Relaxed surfaces of CaSiF6 (R-3)

Miller indices refer to the conventional cell with roughly a = 5.2 Å, c = 13.7 Å. A slab's termination, or an adsorbate's site, needn't be the most stable one. Unless it was free, the lattice is the bulk crystal's, which may come from another functional.

A (01-12) slab (3 Ca, 18 F and 3 Si atoms), relaxed in r2SCAN:
24
Lattice="5.2174 0 0 0 5.4825 0 0 0 25.7542" pbc="T T F"
F 4.641 0.13 7.556
F 0.896 1.661 8.693
F 1.37 4.78 8.705
Si 0.007 0.25 9.072
Ca 2.613 3.005 9.193
F 3.894 1.22 9.543
F 4.378 4.322 9.55
F 0.579 0.38 10.683
F 1.99 3.141 11.306
F 3.96 2.35 12.418
F 3.421 4.681 12.459
Ca 0 0.517 12.877
Si 2.609 3.259 12.877
F 1.797 1.836 13.295
F 1.258 4.167 13.336
F 3.227 3.377 14.448
F 4.638 0.655 15.071
F 0.84 2.195 16.204
F 1.323 5.297 16.211
Ca 2.605 3.513 16.561
Si 5.211 0.784 16.682
F 3.847 1.737 17.049
F 4.321 4.856 17.061
F 0.576 0.905 18.198
